Relaxed structures: Fm-3m PbSe(100) on P42/mnm TiO2(100)

3 cells of PbSe(100) on 4 of TiO2(100), with [001] along [001]; the film is strained by −0.5% and −3.8% in the plane and +0.8% along its normal. The learned potential PET-MAD placed the film on the substrate, for up to three pairs of terminations. DFT then relaxed up to 6 Å on each side of the interface, with the rest of the substrate held and the rest of the film rigid, and the same atoms of each slab alone.

The interface (64 O, 24 Pb, 24 Se and 32 Ti atoms), relaxed in r2SCAN+rVV10:
144
Lattice="-5.9148 0 0 -2.9574 -9.175 0 0 0 56" pbc="T T F"
O -5.917 -7.46 6.897
O -2.959 -7.46 6.897
O -5.917 -2.873 6.897
O -2.959 -2.873 6.897
Ti -7.397 -6.964 7.872
Ti -4.44 -6.964 7.872
Ti -4.44 -2.377 7.872
Ti -1.482 -2.377 7.872
O -5.912 -5.762 8.654
O -2.955 -5.762 8.654
O -5.912 -1.175 8.654
O -2.955 -1.175 8.654
O -7.393 -8.17 9.24
O -4.435 -8.17 9.24
O -4.435 -3.583 9.24
O -1.478 -3.583 9.24
Ti -5.925 -4.62 10.114
Ti -2.967 -4.62 10.114
Ti -5.925 -0.033 10.114
Ti -2.967 -0.033 10.114
O -7.394 -5.435 11.008
O -4.437 -5.435 11.008
O -4.437 -0.848 11.008
O -1.479 -0.848 11.008
O -5.914 -7.725 11.523
O -2.957 -7.725 11.523
O -5.914 -3.138 11.523
O -2.957 -3.138 11.523
Ti -7.393 -6.881 12.427
Ti -4.436 -6.881 12.427
Ti -4.436 -2.294 12.427
Ti -1.479 -2.294 12.427
O -5.915 -5.983 13.325
O -2.957 -5.983 13.325
O -5.915 -1.396 13.325
O -2.957 -1.396 13.325
O -7.393 -8.277 13.823
O -4.436 -8.277 13.823
O -4.436 -3.689 13.823
O -1.479 -3.689 13.823
Ti -5.915 -4.588 14.721
Ti -2.957 -4.588 14.721
Ti -2.957 0 14.721
Ti 0 0 14.721
O -7.394 -5.485 15.619
O -4.436 -5.485 15.619
O -4.436 -0.898 15.619
O -1.479 -0.898 15.619
O -5.915 -7.779 16.117
O -2.957 -7.779 16.117
O -5.915 -3.192 16.117
O -2.957 -3.192 16.117
Ti -7.393 -6.881 17.015
Ti -4.436 -6.881 17.015
Ti -4.436 -2.294 17.015
Ti -1.479 -2.294 17.015
O -5.915 -5.983 17.913
O -2.957 -5.983 17.913
O -5.915 -1.396 17.913
O -2.957 -1.396 17.913
O -7.393 -8.277 18.41
O -4.436 -8.277 18.41
O -4.436 -3.689 18.41
O -1.479 -3.689 18.41
Ti -5.915 -4.588 19.308
Ti -2.957 -4.588 19.308
Ti -2.957 0 19.308
Ti 0 0 19.308
O -7.393 -5.445 20.218
O -4.439 -5.447 20.225
O -4.438 -0.858 20.216
O -1.478 -0.859 20.216
O -5.91 -7.746 20.746
O -2.966 -7.743 20.741
O -5.916 -3.153 20.73
O -2.96 -3.16 20.737
Ti -7.397 -6.904 21.621
Ti -4.435 -6.895 21.618
Ti -4.44 -2.31 21.608
Ti -1.476 -2.311 21.605
O -5.92 -5.874 22.512
O -2.959 -5.861 22.501
O -5.912 -1.278 22.501
O -2.966 -1.285 22.476
O -7.406 -8.068 23.074
O -4.432 -8.058 23.114
O -4.452 -3.471 23.089
O -1.473 -3.47 23.074
Ti -2.964 -4.622 23.84
Ti -2.956 -0.07 23.826
Ti -5.921 -4.658 23.866
Ti -5.927 -0.078 23.877
O -1.504 -0.65 24.811
O -4.43 -5.16 24.863
O -7.417 -5.124 24.857
O -4.422 -0.54 24.87
Pb -3.356 -5.869 27.459
Se -3.297 -2.871 27.528
Pb -6.292 -2.814 27.523
Pb -6.305 -8.996 27.568
Se -3.292 -8.955 27.663
Se -6.247 -5.95 27.68
Pb -3.304 -8.947 30.543
Pb -6.255 -5.929 30.524
Se -3.296 -5.915 30.542
Se -6.26 -2.857 30.47
Pb -3.305 -2.88 30.494
Se -6.26 -8.996 30.558
Pb -6.256 -8.983 33.688
Se -3.298 -8.983 33.688
Se -6.256 -5.925 33.688
Pb -3.298 -5.925 33.688
Pb -6.256 -2.866 33.688
Se -3.298 -2.866 33.688
Se -6.256 -8.983 36.784
Pb -3.298 -8.983 36.784
Pb -6.256 -5.925 36.784
Se -3.298 -5.925 36.784
Se -6.256 -2.866 36.784
Pb -3.298 -2.866 36.784
Pb -6.256 -8.983 39.88
Se -3.298 -8.983 39.88
Se -6.256 -5.925 39.88
Pb -3.298 -5.925 39.88
Pb -6.256 -2.866 39.88
Se -3.298 -2.866 39.88
Se -6.256 -8.983 42.975
Pb -3.298 -8.983 42.975
Pb -6.256 -5.925 42.975
Se -3.298 -5.925 42.975
Se -6.256 -2.866 42.975
Pb -3.298 -2.866 42.975
Pb -6.247 -8.986 46.186
Se -3.288 -8.991 46.171
Se -6.245 -5.932 46.171
Pb -3.29 -5.928 46.186
Pb -6.247 -2.87 46.186
Se -3.288 -2.874 46.171
Se -6.259 -8.995 49.099
Pb -3.307 -8.987 49.083
Pb -6.264 -5.929 49.083
Se -3.302 -5.937 49.099
Se -6.259 -2.879 49.099
Pb -3.307 -2.871 49.083

The strained slab of Fm-3m PbSe(100) alone (24 Pb and 24 Se atoms), relaxed in r2SCAN+rVV10:
48
Lattice="-5.9148 0 0 -2.9574 -9.175 0 0 0 34.56" pbc="T T F"
Se -3.314 -8.986 6.497
Se -6.27 -5.927 6.497
Se -3.308 -2.87 6.499
Pb -6.271 -8.979 6.561
Pb -3.311 -5.922 6.559
Pb -6.265 -2.863 6.561
Se -6.268 -8.985 9.486
Pb -3.311 -8.982 9.457
Pb -6.267 -5.925 9.458
Se -3.31 -5.925 9.485
Se -6.267 -2.869 9.485
Pb -3.309 -2.864 9.458
Pb -6.276 -8.981 12.639
Se -3.318 -8.981 12.639
Se -6.276 -5.923 12.639
Pb -3.318 -5.923 12.639
Pb -6.276 -2.865 12.639
Se -3.318 -2.865 12.639
Se -6.276 -8.981 15.734
Pb -3.318 -8.981 15.734
Pb -6.276 -5.923 15.734
Se -3.318 -5.923 15.734
Se -6.276 -2.865 15.734
Pb -3.318 -2.865 15.734
Pb -6.276 -8.981 18.83
Se -3.318 -8.981 18.83
Se -6.276 -5.923 18.83
Pb -3.318 -5.923 18.83
Pb -6.276 -2.865 18.83
Se -3.318 -2.865 18.83
Se -6.276 -8.981 21.926
Pb -3.318 -8.981 21.926
Pb -6.276 -5.923 21.926
Se -3.318 -5.923 21.926
Se -6.276 -2.865 21.926
Pb -3.318 -2.865 21.926
Pb -6.267 -8.984 25.136
Se -3.308 -8.989 25.122
Se -6.265 -5.931 25.122
Pb -3.31 -5.926 25.136
Pb -6.267 -2.868 25.136
Se -3.308 -2.872 25.122
Se -6.279 -8.994 28.049
Pb -3.326 -8.986 28.033
Pb -6.284 -5.927 28.033
Se -3.322 -5.935 28.049
Se -6.279 -2.877 28.049
Pb -3.326 -2.869 28.033
